Computed properties of Pd3CuNi2In6 (R-3)

This crystal was built from PdAuIn2 (P-3m1; itself a constructed crystal) by replacing 33.3% of the Au by Cu in an ordered pattern, then replacing Au by Ni.

Method
Our DFT code relaxed the cell in r2SCAN, with our DFT code's soft PAW datasets, plane waves to 500 eV, Gaussian smearing of 0.1 eV. A copy was also relaxed with the hybrid HSE06 (our DFT code) and PBEsol (our DFT code).

Computing times, on virtual CPUs of a shared AMD EPYC server
Method | k-points | One run
r2SCAN (our DFT code) | 5×5×5 | 82 s on 1 CPU
PBEsol (our DFT code) | 5×5×5 | 49 s on 1 CPU
OFR2 (VASP) | 5×5×5 | not given
r2SCAN (our DFT code, second run) | 5×5×5 | 1.9 min on 2 CPUs
HSE06 (our DFT code) | 5×5×5 | 76 s on 8 CPUs
One run is the wall time to compute the 12-atom cell from scratch, at fixed geometry with those k-points, plus any analysis of its bands, orbitals and charges, which differs between methods.

The properties listed below are for a state with no moment on Ni. HSE06 tends to make a metal's bands too wide and its moments too large, so a GGA is often nearer to measurement. The density of states is a broadened average over interpolated bands, and can be 20% or more from the value at the Fermi level itself.

Structure
The crystal is trigonal (R-3). Its primitive cell in extended XYZ format, in Å:
12
Lattice="2.0378 3.5296 -5.2882 2.0378 -3.5296 -5.2882 -4.0757 0 -5.2882" pbc="T T T"
Pd 0 0 -15.809
Pd 0 0 -5.288
Pd 0 0 -10.632
In 1.975 -1.196 -9.17
In 0.048 2.308 -9.17
In -2.023 -1.112 -9.17
In 1.99 1.222 -6.695
In 0.063 -2.334 -6.695
In -2.053 1.112 -6.695
Cu 0 0 -13.221
Ni 0 0 -2.643
Ni 0 0 -7.934

Properties
Formation energy (eV/atom): r2SCAN gives −0.261, HSE06 gives −0.320, PBEsol gives −0.219
Volume per atom (Å³): r2SCAN gives 19.02, HSE06 gives 19.18, PBEsol gives 18.67
Bulk modulus (GPa): HSE06 gives 92, PBEsol gives 103
Density of states within 0.4 eV of E_F (states/eV per atom): r2SCAN gives 0.41, HSE06 gives 0.35, PBEsol gives 0.43
Highest phonon at Γ (cm⁻¹): r2SCAN gives 213, HSE06 gives 210, PBEsol gives 220

It has no band gap in r2SCAN. It has none in HSE06 either.

Stability
At 0 K, r2SCAN finds no imaginary vibration at the zone centre.